Relaxed structures: Ia-3 Sc2O3(100) on I-42d SiO2(001)

1 cell of Sc2O3(100) on 4 of SiO2(001), with [010] along [100]; the film is strained by −0.7% and −0.7% in the plane and +0.6% along its normal. The learned potential PET-MAD placed the film on the substrate, for up to three pairs of terminations. DFT then relaxed up to 6 Å on each side of the interface, with the rest of the substrate held and the rest of the film rigid, and the same atoms of each slab alone.

The interface (176 O, 64 Sc and 40 Si atoms), relaxed in r2SCAN+rVV10:
280
Lattice="9.7713 0 0 0 9.7713 0 0 0 53.76" pbc="T T F"
O 2.179 3.161 7.082
O 7.065 3.161 7.082
O 2.179 8.046 7.082
O 7.065 8.046 7.082
Si 2.685 4.274 7.969
Si 7.571 4.274 7.969
Si 2.685 9.159 7.969
Si 7.571 9.159 7.969
O 4.204 4.529 8.384
O 9.089 4.529 8.384
O 4.204 9.415 8.384
O 9.089 9.415 8.384
O 1.787 0.417 8.828
O 6.672 0.417 8.828
O 1.787 5.303 8.828
O 6.672 5.303 8.828
Si 0.332 0.199 9.508
Si 5.218 0.199 9.508
Si 0.332 5.085 9.508
Si 5.218 5.085 9.508
O 4.628 1.563 10.123
O 9.514 1.563 10.123
O 4.628 6.449 10.123
O 9.514 6.449 10.123
O 0.553 3.999 10.683
O 5.438 3.999 10.683
O 0.553 8.884 10.683
O 5.438 8.884 10.683
Si 0.057 2.606 11.316
Si 4.943 2.606 11.316
Si 0.057 7.492 11.316
Si 4.943 7.492 11.316
O 1.199 1.95 12.247
O 6.085 1.95 12.247
O 3.629 2.931 12.183
O 8.515 2.931 12.183
O 1.199 6.835 12.247
O 6.085 6.835 12.247
O 3.629 7.817 12.183
O 8.515 7.817 12.183
Si 2.443 2.443 13.149
Si 7.329 2.443 13.149
Si 2.443 7.329 13.149
Si 7.329 7.329 13.149
O 2.97 1.221 14.062
O 7.856 1.221 14.062
O 1.916 3.664 14.062
O 6.801 3.664 14.062
O 2.97 6.107 14.062
O 7.856 6.107 14.062
O 1.916 8.55 14.062
O 6.801 8.55 14.062
Si 2.443 0 14.974
Si 7.329 0 14.974
Si 2.443 4.886 14.974
Si 7.329 4.886 14.974
O 1.221 0.527 15.886
O 6.107 0.527 15.886
O 3.664 4.359 15.886
O 8.55 4.359 15.886
O 1.221 5.413 15.886
O 6.107 5.413 15.886
O 3.664 9.244 15.886
O 8.55 9.244 15.886
Si 0 0 16.798
Si 4.886 0 16.798
Si 0 4.886 16.798
Si 4.886 4.886 16.798
O 4.359 1.221 17.711
O 9.244 1.221 17.711
O 0.527 3.664 17.711
O 5.413 3.664 17.711
O 4.359 6.107 17.711
O 9.244 6.107 17.711
O 0.527 8.55 17.711
O 5.413 8.55 17.711
Si 0 2.443 18.623
Si 4.886 2.443 18.623
Si 0 7.329 18.623
Si 4.886 7.329 18.623
O 1.292 1.795 19.323
O 6.21 1.893 19.412
O 8.589 3.094 19.491
O 1.26 6.919 19.518
O 3.672 7.839 19.583
O 3.774 2.764 19.709
O 6.077 7.008 19.691
O 8.58 7.663 19.674
Si 2.285 2.607 20.28
O 1.744 4.137 20.349
Si 7.405 2.421 20.357
Si 2.363 7.58 20.483
Si 7.342 7.338 20.663
O 8.23 1.242 21.135
O 1.893 8.947 21.216
O 6.777 3.551 21.321
O 2.523 6.443 21.636
O 2.193 1.796 21.67
Si 2.051 4.904 21.734
O 7.448 6.058 21.665
O 7.321 8.581 21.723
Si 2.207 0.321 22.325
Si 7.577 0.308 22.292
O 3.345 4.106 22.284
O 6.118 1.007 22.393
Si 6.969 4.709 22.416
O 0.739 4.635 22.601
O 3.702 0.093 22.876
O 5.597 4.835 23.292
Si 4.977 0.837 23.506
O 8.073 4.289 23.511
O 1.198 0.277 23.573
Si 4.237 4.003 23.591
O 8.41 0.414 23.701
Si 9.64 4.14 23.865
O 4.603 2.405 23.985
O 0.159 2.597 24.269
Si 0.024 0.961 24.495
O 5.553 0.011 24.709
O 3.397 4.369 24.912
O 0.235 5.263 24.974
O 0.153 0.518 26.032
Sc 8.901 6.671 26.079
Sc 4.287 2.845 26.171
Sc 1.814 4.894 26.341
Sc 6.443 9.653 26.434
O 8.074 8.341 26.844
O 4.897 1.235 27.122
O 5.572 3.858 27.14
O 0.371 3.594 27.163
O 7.68 5.736 27.159
O 3.148 6.208 27.169
O 0.526 6.259 27.427
O 7.561 1.157 27.529
O 2.949 3.527 27.474
O 5.484 8.447 27.671
Sc 9.063 9.768 28.031
Sc 4.287 4.963 28.344
Sc 6.296 2.427 28.416
Sc 9.021 4.756 28.366
Sc 6.975 7.286 28.412
Sc 1.422 2.608 28.494
Sc 2.042 7.096 28.548
Sc 4.309 9.757 28.592
O 0.575 8.396 29.258
O 2.897 1.359 29.369
O 7.794 3.431 29.384
O 5.484 6.27 29.402
O 0.207 1.268 29.541
O 7.724 8.818 29.647
O 3.19 8.428 29.719
O 5.582 0.925 29.766
O 5.122 3.606 29.817
O 0.678 3.96 29.775
O 2.825 5.723 29.767
O 8.158 6.12 29.814
Sc 1.689 9.763 30.448
Sc 6.64 4.858 30.532
Sc 9.07 7.671 30.806
Sc 4.194 2.096 30.895
Sc 9.064 2.74 30.857
Sc 4.203 6.948 30.892
Sc 6.676 9.725 31.208
Sc 1.741 4.856 31.283
O 8.15 1.253 31.943
O 3.268 3.583 31.942
O 0.236 6.131 31.94
O 5.122 8.463 31.944
O 2.812 0.902 32.04
O 7.689 3.921 32.043
O 5.585 5.795 32.043
O 0.69 8.813 32.04
O 5.475 1.36 32.389
O 0.592 3.466 32.388
O 2.911 6.248 32.389
O 7.799 8.356 32.389
Sc 2.103 2.414 33.34
Sc 6.988 2.412 33.342
Sc 4.196 4.857 33.34
Sc 9.08 4.855 33.34
Sc 1.4 7.302 33.338
Sc 6.286 7.304 33.342
Sc 4.194 9.745 33.342
Sc 9.08 9.745 33.338
O 0.591 1.359 34.291
O 5.478 3.466 34.292
O 7.796 6.248 34.291
O 2.913 8.355 34.293
O 7.7 0.901 34.64
O 2.804 3.923 34.637
O 0.698 5.794 34.637
O 5.575 8.816 34.64
O 3.266 1.253 34.737
O 8.153 3.582 34.739
O 5.122 6.133 34.74
O 0.235 8.463 34.737
Sc 6.637 4.857 35.464
Sc 1.751 9.744 35.466
Sc 9.08 2.066 35.816
Sc 4.193 2.763 35.816
Sc 9.078 6.951 35.815
Sc 4.194 7.649 35.816
Sc 1.751 4.859 36.167
Sc 6.638 9.743 36.168
O 5.122 1.245 36.892
O 0.236 3.577 36.896
O 3.265 6.138 36.895
O 8.153 8.469 36.894
O 0.7 0.909 36.995
O 5.575 3.927 36.992
O 7.698 5.788 36.992
O 2.803 8.807 36.995
O 7.796 1.363 37.341
O 2.913 3.47 37.341
O 0.589 6.246 37.34
O 5.478 8.351 37.34
Sc 1.401 2.419 38.294
Sc 6.286 2.417 38.29
Sc 4.194 4.859 38.29
Sc 9.08 4.859 38.294
Sc 2.103 7.298 38.294
Sc 6.989 7.299 38.292
Sc 4.195 9.741 38.292
Sc 9.082 9.743 38.292
O 2.91 1.362 39.242
O 7.799 3.469 39.245
O 5.477 6.245 39.243
O 0.592 8.352 39.244
O 5.584 0.909 39.589
O 0.69 3.93 39.592
O 2.815 5.787 39.592
O 7.689 8.808 39.589
O 0.236 1.248 39.692
O 5.12 3.578 39.689
O 8.152 6.139 39.689
O 3.267 8.467 39.691
Sc 6.636 4.858 40.392
Sc 1.75 9.743 40.363
Sc 4.207 2.061 40.759
Sc 9.08 2.728 40.767
Sc 4.193 6.986 40.766
Sc 9.065 7.655 40.76
Sc 6.637 9.744 41.093
Sc 1.752 4.858 41.172
O 8.137 1.223 41.814
O 5.137 8.494 41.813
O 2.858 0.843 41.854
O 7.697 3.905 41.931
O 5.577 5.811 41.931
O 0.643 8.874 41.855
O 3.253 3.554 41.994
O 0.251 6.164 41.997
O 5.499 1.409 42.243
O 7.776 8.309 42.245
O 0.583 3.504 42.306
O 2.921 6.213 42.306
Sc 2.054 2.151 43.124
Sc 8.949 4.827 43.142
Sc 4.325 4.888 43.144
Sc 1.45 7.568 43.124
Sc 7.001 2.305 43.24
Sc 6.272 7.412 43.238
Sc 4.27 0.105 43.345
Sc 9.002 9.612 43.348
O 0.515 1.292 44.018
O 5.651 3.62 44.031
O 7.622 6.098 44.025
O 2.989 8.423 44.022
O 7.704 0.947 44.527
O 3.168 1.338 44.515
O 0.335 8.38 44.518
O 5.572 8.775 44.52
O 8.339 3.7 44.825
O 4.936 6.02 44.826
Sc 6.637 4.861 45.117
Sc 9.135 1.902 45.524
Sc 4.146 7.822 45.528
Sc 1.752 9.745 45.563
O 0.556 1.065 46.695
O 2.944 8.652 46.693

The strained slab of Ia-3 Sc2O3(100) alone (96 O and 64 Sc atoms), relaxed in r2SCAN+rVV10:
160
Lattice="9.7713 0 0 0 9.7713 0 0 0 35.84" pbc="T T F"
O 2.942 3.791 7.035
O 0.536 5.945 7.036
Sc 4.144 2.948 8.193
Sc 1.739 4.868 8.159
Sc 9.107 6.79 8.194
Sc 6.625 9.755 8.591
O 4.927 1.153 8.925
O 8.324 8.586 8.925
O 0.321 3.5 9.211
O 5.554 3.904 9.214
O 7.696 5.835 9.214
O 3.157 6.238 9.211
O 7.6 1.213 9.704
O 2.98 3.538 9.712
O 0.499 6.199 9.713
O 5.65 8.525 9.703
Sc 8.997 4.744 10.383
Sc 4.253 4.993 10.383
Sc 6.256 2.532 10.491
Sc 6.993 7.206 10.491
Sc 4.323 0.013 10.581
Sc 1.434 2.688 10.602
Sc 2.044 7.05 10.603
Sc 8.927 9.725 10.582
O 2.91 1.335 11.426
O 0.568 8.402 11.427
O 7.763 3.437 11.486
O 5.486 6.301 11.486
O 0.237 1.291 11.74
O 3.242 8.447 11.74
O 5.566 0.932 11.808
O 7.683 8.804 11.808
O 5.117 3.617 11.923
O 0.639 3.999 11.875
O 2.84 5.738 11.875
O 8.132 6.12 11.922
Sc 6.625 4.869 12.634
Sc 1.739 9.754 12.556
Sc 4.179 2.109 12.961
Sc 9.053 2.78 12.967
Sc 4.197 6.958 12.968
Sc 9.07 7.628 12.961
Sc 6.624 9.754 13.341
Sc 1.74 4.868 13.369
O 8.138 1.264 14.046
O 3.256 3.594 14.045
O 0.224 6.142 14.043
O 5.11 8.474 14.047
O 2.801 0.913 14.143
O 7.677 3.932 14.146
O 5.573 5.806 14.146
O 0.678 8.824 14.143
O 5.463 1.371 14.491
O 0.58 3.477 14.491
O 2.899 6.26 14.492
O 7.787 8.367 14.492
Sc 2.091 2.425 15.443
Sc 6.976 2.423 15.444
Sc 4.184 4.869 15.443
Sc 9.069 4.866 15.443
Sc 1.388 7.313 15.441
Sc 6.274 7.315 15.445
Sc 4.182 9.756 15.445
Sc 9.068 9.756 15.441
O 0.579 1.37 16.394
O 5.466 3.477 16.395
O 7.784 6.259 16.393
O 2.901 8.366 16.396
O 7.688 0.912 16.743
O 2.792 3.934 16.74
O 0.686 5.805 16.74
O 5.564 8.826 16.742
O 3.254 1.264 16.84
O 8.141 3.593 16.842
O 5.11 6.144 16.843
O 0.223 8.474 16.84
Sc 6.625 4.868 17.567
Sc 1.739 9.755 17.569
Sc 9.068 2.077 17.919
Sc 4.181 2.774 17.918
Sc 9.066 6.962 17.918
Sc 4.182 7.66 17.919
Sc 1.739 4.87 18.269
Sc 6.626 9.754 18.27
O 5.11 1.256 18.995
O 0.224 3.588 18.998
O 3.253 6.149 18.998
O 8.141 8.48 18.997
O 0.688 0.92 19.098
O 5.564 3.938 19.095
O 7.686 5.799 19.095
O 2.791 8.818 19.098
O 7.785 1.374 19.444
O 2.901 3.481 19.444
O 0.577 6.257 19.443
O 5.466 8.363 19.443
Sc 1.389 2.43 20.397
Sc 6.274 2.428 20.393
Sc 4.182 4.87 20.393
Sc 9.068 4.87 20.397
Sc 2.091 7.309 20.396
Sc 6.977 7.31 20.395
Sc 4.183 9.752 20.395
Sc 9.07 9.754 20.395
O 2.899 1.373 21.345
O 7.787 3.48 21.348
O 5.465 6.256 21.346
O 0.58 8.363 21.347
O 5.572 0.92 21.692
O 0.678 3.941 21.694
O 2.803 5.798 21.695
O 7.678 8.819 21.692
O 0.225 1.259 21.794
O 5.108 3.589 21.792
O 8.14 6.15 21.792
O 3.255 8.479 21.794
Sc 6.624 4.869 22.495
Sc 1.738 9.754 22.466
Sc 4.195 2.071 22.862
Sc 9.068 2.739 22.87
Sc 4.181 6.997 22.869
Sc 9.053 7.666 22.863
Sc 6.625 9.755 23.196
Sc 1.74 4.869 23.275
O 8.125 1.234 23.917
O 5.125 8.505 23.916
O 2.846 0.854 23.957
O 7.685 3.916 24.034
O 5.565 5.822 24.034
O 0.631 8.885 23.958
O 3.241 3.565 24.097
O 0.239 6.175 24.1
O 5.487 1.42 24.346
O 7.764 8.32 24.348
O 0.571 3.515 24.409
O 2.91 6.224 24.409
Sc 2.042 2.162 25.227
Sc 8.938 4.838 25.244
Sc 4.313 4.899 25.247
Sc 1.438 7.579 25.227
Sc 6.989 2.316 25.343
Sc 6.26 7.423 25.341
Sc 4.258 0.116 25.448
Sc 8.99 9.623 25.451
O 0.503 1.303 26.121
O 5.639 3.631 26.134
O 7.611 6.109 26.128
O 2.978 8.434 26.124
O 7.693 0.958 26.63
O 3.156 1.349 26.618
O 0.323 8.391 26.621
O 5.56 8.786 26.623
O 8.327 3.711 26.927
O 4.924 6.031 26.929
Sc 6.625 4.872 27.219
Sc 9.123 1.913 27.627
Sc 4.134 7.832 27.631
Sc 1.74 9.755 27.665
O 0.544 1.076 28.798
O 2.933 8.663 28.796

The interface (176 O, 64 Sc and 40 Si atoms), relaxed in r2SCAN+rVV10:
280
Lattice="9.7713 0 0 0 9.7713 0 0 0 53.76" pbc="T T F"
O 2.179 3.161 6.73
O 7.065 3.161 6.73
O 2.179 8.046 6.73
O 7.065 8.046 6.73
Si 2.685 4.274 7.617
Si 7.571 4.274 7.617
Si 2.685 9.159 7.617
Si 7.571 9.159 7.617
O 4.204 4.529 8.032
O 9.089 4.529 8.032
O 4.204 9.415 8.032
O 9.089 9.415 8.032
O 1.787 0.417 8.476
O 6.672 0.417 8.476
O 1.787 5.303 8.476
O 6.672 5.303 8.476
Si 0.332 0.199 9.155
Si 5.218 0.199 9.155
Si 0.332 5.085 9.155
Si 5.218 5.085 9.155
O 4.628 1.563 9.771
O 9.514 1.563 9.771
O 4.628 6.449 9.771
O 9.514 6.449 9.771
O 0.553 3.999 10.331
O 5.438 3.999 10.331
O 0.553 8.884 10.331
O 5.438 8.884 10.331
Si 0.057 2.606 10.964
Si 4.943 2.606 10.964
Si 0.057 7.492 10.964
Si 4.943 7.492 10.964
O 3.629 2.931 11.831
O 8.515 2.931 11.831
O 3.629 7.817 11.831
O 8.515 7.817 11.831
O 1.199 1.95 11.895
O 6.085 1.95 11.895
O 1.199 6.835 11.895
O 6.085 6.835 11.895
Si 2.443 2.443 12.797
Si 7.329 2.443 12.797
Si 2.443 7.329 12.797
Si 7.329 7.329 12.797
O 2.97 1.221 13.71
O 7.856 1.221 13.71
O 1.916 3.664 13.71
O 6.801 3.664 13.71
O 2.97 6.107 13.71
O 7.856 6.107 13.71
O 1.916 8.55 13.71
O 6.801 8.55 13.71
Si 2.443 0 14.622
Si 7.329 0 14.622
Si 2.443 4.886 14.622
Si 7.329 4.886 14.622
O 1.221 0.527 15.534
O 6.107 0.527 15.534
O 3.664 4.359 15.534
O 8.55 4.359 15.534
O 1.221 5.413 15.534
O 6.107 5.413 15.534
O 3.664 9.244 15.534
O 8.55 9.244 15.534
Si 0 0 16.446
Si 4.886 0 16.446
Si 0 4.886 16.446
Si 4.886 4.886 16.446
O 4.359 1.221 17.359
O 9.244 1.221 17.359
O 0.527 3.664 17.359
O 5.413 3.664 17.359
O 4.359 6.107 17.359
O 9.244 6.107 17.359
O 0.527 8.55 17.359
O 5.413 8.55 17.359
Si 0 2.443 18.271
Si 4.886 2.443 18.271
Si 0 7.329 18.271
Si 4.886 7.329 18.271
O 6.12 6.697 19.038
O 3.604 2.864 19.144
O 8.508 7.918 19.056
O 8.492 2.869 19.154
O 6.047 2.013 19.315
O 1.153 2.087 19.343
O 1.173 6.88 19.274
O 3.685 7.795 19.281
Si 7.384 7.133 19.903
Si 2.52 7.048 20.112
Si 2.527 2.255 20.17
Si 7.385 2.314 20.188
O 8.03 5.772 20.449
O 2.79 0.744 20.724
O 3.002 5.642 20.666
O 7.8 0.934 20.927
O 6.879 8.209 20.983
O 7.242 3.413 21.358
O 2.143 8.059 21.447
O 2.621 3.177 21.487
Si 7.402 4.982 21.735
Si 7.704 9.345 21.777
Si 2.625 4.725 21.98
O 5.924 5.562 21.996
O 9.247 8.83 21.967
Si 2.888 9.578 22.007
O 1.096 5.007 22.348
O 4.366 9.6 22.545
Si 0.785 8.319 22.713
O 8.37 5.376 22.937
O 3.647 5.145 23.14
O 6.916 9.446 23.177
O 1.723 9.581 23.159
Si 5.143 5.789 23.425
Si 0.096 5.435 23.569
O 0.545 7.075 23.646
O 5.03 7.42 23.616
Si 5.411 8.992 23.69
O 5.899 5.148 24.633
O 0.129 4.561 24.847
O 5.241 9.638 25.123
Sc 6.671 0.985 26.539
Sc 6.399 5.74 26.511
Sc 9.361 3.945 26.743
Sc 4.163 8.81 26.865
O 7.475 2.637 27.198
O 5.819 7.445 27.272
O 7.968 9.77 27.431
O 2.823 0.366 27.454
O 0.934 5.116 27.516
O 5.214 4.751 27.632
O 7.984 5.219 27.616
O 0.237 7.967 27.636
O 5.407 0.291 27.901
O 0.444 2.579 27.895
O 3.19 7.51 27.922
Sc 9.544 6.42 28.637
Sc 1.676 8.755 28.619
Sc 8.839 1.38 28.743
Sc 6.666 3.814 28.822
Sc 4.494 6.299 28.834
Sc 6.802 8.634 28.781
Sc 3.87 1.24 28.941
Sc 1.633 3.915 28.907
O 5.421 2.422 29.726
O 0.512 0.4 29.775
O 3.061 5.228 29.786
O 7.968 7.27 29.752
O 8.077 2.886 30.046
O 2.75 2.548 30.075
O 0.381 4.789 30.144
O 5.337 7.793 30.065
O 3.191 9.637 30.149
O 7.628 0.191 30.154
O 5.763 5.088 30.221
O 0.896 7.469 30.19
Sc 4.248 3.834 30.912
Sc 9.163 8.698 30.901
Sc 1.794 1.028 31.269
Sc 6.713 1.708 31.251
Sc 1.779 5.965 31.27
Sc 6.703 6.61 31.261
Sc 9.128 3.831 31.62
Sc 4.26 8.696 31.62
O 5.774 0.21 32.334
O 0.888 2.542 32.337
O 7.631 5.103 32.337
O 2.743 7.433 32.336
O 5.321 2.891 32.434
O 3.198 4.752 32.434
O 8.093 7.771 32.437
O 0.425 9.645 32.437
O 3.099 0.327 32.783
O 7.983 2.434 32.782
O 0.535 5.21 32.782
O 5.418 7.316 32.782
Sc 4.61 1.381 33.732
Sc 9.495 1.383 33.736
Sc 1.816 3.823 33.736
Sc 6.702 3.823 33.732
Sc 3.907 6.263 33.734
Sc 8.793 6.262 33.735
Sc 1.814 8.707 33.734
Sc 6.701 8.705 33.734
O 7.985 0.327 34.684
O 3.097 2.433 34.687
O 5.419 5.209 34.685
O 0.533 7.316 34.686
O 0.435 2.894 35.033
O 8.081 4.751 35.034
O 3.207 7.772 35.031
O 5.312 9.644 35.031
O 0.888 0.212 35.133
O 5.776 2.542 35.131
O 2.744 5.103 35.131
O 7.629 7.432 35.133
Sc 4.259 3.823 35.86
Sc 9.144 8.707 35.858
Sc 6.703 1.03 36.209
Sc 1.816 1.727 36.21
Sc 6.702 5.915 36.21
Sc 1.817 6.613 36.209
Sc 9.144 3.821 36.561
Sc 4.259 8.709 36.56
O 2.746 0.217 37.289
O 7.628 2.547 37.288
O 0.888 5.095 37.286
O 5.774 7.427 37.289
O 3.207 2.885 37.389
O 5.311 4.759 37.389
O 0.435 7.777 37.386
O 8.084 9.638 37.386
O 5.421 0.324 37.734
O 0.532 2.43 37.734
O 7.985 5.213 37.735
O 3.097 7.32 37.734
Sc 3.908 1.377 38.687
Sc 8.793 1.378 38.686
Sc 1.815 3.82 38.686
Sc 6.7 3.822 38.686
Sc 4.61 6.269 38.688
Sc 9.496 6.267 38.684
Sc 1.816 8.709 38.684
Sc 6.702 8.709 38.688
O 0.534 0.324 39.637
O 5.418 2.431 39.638
O 3.1 5.212 39.636
O 7.983 7.319 39.639
O 8.092 2.887 39.983
O 0.427 4.758 39.983
O 5.321 7.78 39.985
O 3.196 9.637 39.986
O 7.63 0.217 40.083
O 2.743 2.546 40.084
O 5.774 5.098 40.085
O 0.89 7.428 40.083
Sc 4.256 3.833 40.79
Sc 9.161 8.697 40.812
Sc 1.81 1.035 41.149
Sc 6.72 1.737 41.143
Sc 6.73 6.562 41.148
Sc 1.81 5.928 41.166
Sc 9.087 3.87 41.5
Sc 4.261 8.674 41.51
O 0.854 2.571 42.171
O 7.59 5.082 42.248
O 5.769 0.189 42.331
O 5.336 2.902 42.259
O 3.178 4.748 42.32
O 2.751 7.436 42.256
O 8.113 7.748 42.303
O 0.47 9.631 42.389
O 7.982 2.401 42.628
O 3.112 0.301 42.691
O 0.508 5.273 42.664
O 5.444 7.281 42.658
Sc 4.649 1.524 43.459
Sc 6.837 8.597 43.512
Sc 9.455 1.455 43.578
Sc 1.704 3.86 43.565
Sc 4.029 6.157 43.619
Sc 1.9 8.74 43.628
Sc 6.774 3.78 43.841
Sc 8.695 6.096 43.807
O 8.079 0.225 44.417
O 3.087 2.463 44.387
O 5.274 4.984 44.573
O 8.194 4.61 44.828
O 0.504 7.277 44.822
O 0.504 2.783 44.869
O 3.262 7.707 44.922
O 5.689 2.318 44.957
O 7.606 7.513 45.017
O 2.632 5.062 45.05
O 1.033 0.06 45.312
Sc 9.005 8.759 45.525
Sc 4.27 3.564 45.661
Sc 2.029 6.637 45.848
Sc 1.867 1.862 45.88
O 3.065 2.827 47.044

The strained slab of Ia-3 Sc2O3(100) alone (96 O and 64 Sc atoms), relaxed in r2SCAN+rVV10:
160
Lattice="9.7713 0 0 0 9.7713 0 0 0 35.84" pbc="T T F"
O 5.473 9.711 7.077
Sc 6.684 0.902 8.235
Sc 6.512 5.888 8.285
Sc 4.276 8.97 8.463
Sc 9.291 3.782 8.602
O 7.493 2.704 8.823
O 0.917 5.028 9.106
O 5.914 7.469 9.078
O 2.851 0.445 9.166
O 5.274 4.827 9.209
O 8.018 5.251 9.34
O 0.329 7.923 9.302
O 8.027 9.755 9.271
O 3.267 7.553 9.553
O 5.452 0.3 9.732
O 0.446 2.549 9.71
Sc 9.598 6.433 10.329
Sc 1.76 8.752 10.278
Sc 8.847 1.313 10.55
Sc 6.645 3.802 10.51
Sc 4.511 6.376 10.503
Sc 1.697 3.935 10.601
Sc 6.822 8.684 10.563
Sc 3.892 1.235 10.663
O 5.427 2.46 11.437
O 0.552 0.359 11.494
O 3.093 5.249 11.465
O 8.019 7.27 11.467
O 8.067 2.912 11.745
O 2.764 2.572 11.793
O 0.426 4.781 11.824
O 5.351 7.789 11.808
O 5.788 5.098 11.88
O 0.951 7.453 11.874
O 3.203 9.631 11.868
O 7.678 0.199 11.964
Sc 4.271 3.857 12.615
Sc 9.216 8.67 12.624
Sc 1.816 1.029 12.979
Sc 6.722 1.729 12.981
Sc 1.81 5.968 12.976
Sc 6.726 6.612 12.963
Sc 9.149 3.839 13.319
Sc 4.277 8.701 13.338
O 5.791 0.216 14.045
O 0.905 2.548 14.048
O 7.648 5.109 14.048
O 2.76 7.439 14.047
O 5.338 2.897 14.145
O 3.215 4.758 14.145
O 8.11 7.777 14.148
O 0.442 9.651 14.148
O 3.116 0.333 14.494
O 8 2.441 14.493
O 0.552 5.216 14.493
O 5.435 7.322 14.493
Sc 4.627 1.387 15.443
Sc 9.512 1.389 15.447
Sc 1.833 3.83 15.447
Sc 6.719 3.829 15.443
Sc 3.924 6.27 15.444
Sc 8.81 6.268 15.446
Sc 1.831 8.713 15.445
Sc 6.718 8.711 15.445
O 8.002 0.333 16.395
O 3.114 2.44 16.398
O 5.436 5.215 16.396
O 0.55 7.322 16.397
O 0.452 2.9 16.744
O 8.098 4.757 16.745
O 3.224 7.779 16.742
O 5.329 9.65 16.742
O 0.905 0.218 16.844
O 5.793 2.548 16.842
O 2.761 5.109 16.841
O 7.646 7.438 16.843
Sc 4.276 3.829 17.571
Sc 9.161 8.713 17.569
Sc 6.72 1.036 17.92
Sc 1.833 1.733 17.921
Sc 6.719 5.922 17.921
Sc 1.834 6.619 17.92
Sc 9.161 3.827 18.272
Sc 4.276 8.715 18.271
O 2.763 0.223 19
O 7.645 2.553 18.998
O 0.905 5.101 18.997
O 5.791 7.433 19
O 3.224 2.892 19.1
O 5.328 4.765 19.1
O 0.452 7.783 19.097
O 8.101 9.644 19.096
O 5.438 0.33 19.445
O 0.549 2.436 19.445
O 8.002 5.219 19.446
O 3.114 7.326 19.445
Sc 3.925 1.383 20.398
Sc 8.81 1.384 20.396
Sc 1.833 3.826 20.397
Sc 6.717 3.828 20.397
Sc 4.627 6.275 20.399
Sc 9.513 6.273 20.395
Sc 1.833 8.715 20.395
Sc 6.719 8.715 20.399
O 0.551 0.33 21.348
O 5.435 2.437 21.349
O 3.117 5.218 21.347
O 8 7.325 21.35
O 8.109 2.893 21.694
O 0.444 4.765 21.694
O 5.338 7.786 21.696
O 3.213 9.643 21.697
O 7.647 0.223 21.794
O 2.76 2.552 21.795
O 5.791 5.104 21.796
O 0.907 7.434 21.794
Sc 4.273 3.839 22.501
Sc 9.178 8.704 22.523
Sc 1.827 1.041 22.86
Sc 6.737 1.743 22.854
Sc 1.827 5.934 22.877
Sc 6.747 6.568 22.859
Sc 9.104 3.877 23.211
Sc 4.278 8.68 23.221
O 0.871 2.577 23.882
O 5.786 0.196 24.042
O 5.353 2.908 23.97
O 3.195 4.754 24.031
O 7.607 5.088 23.959
O 2.768 7.442 23.967
O 8.13 7.754 24.013
O 0.487 9.637 24.1
O 7.999 2.408 24.339
O 3.129 0.307 24.401
O 0.525 5.279 24.375
O 5.461 7.287 24.369
Sc 4.667 1.531 25.17
Sc 6.854 8.603 25.223
Sc 9.472 1.461 25.289
Sc 1.721 3.866 25.276
Sc 4.046 6.163 25.329
Sc 1.917 8.746 25.339
Sc 8.712 6.103 25.518
Sc 6.791 3.786 25.552
O 8.097 0.231 26.128
O 3.104 2.469 26.098
O 5.291 4.99 26.284
O 8.211 4.616 26.539
O 0.521 7.284 26.533
O 0.521 2.789 26.58
O 3.279 7.713 26.633
O 5.706 2.324 26.668
O 7.623 7.519 26.728
O 2.649 5.069 26.761
O 1.05 0.066 27.022
Sc 9.022 8.765 27.236
Sc 4.287 3.57 27.372
Sc 1.884 1.869 27.591
Sc 2.046 6.643 27.559
O 3.082 2.833 28.755
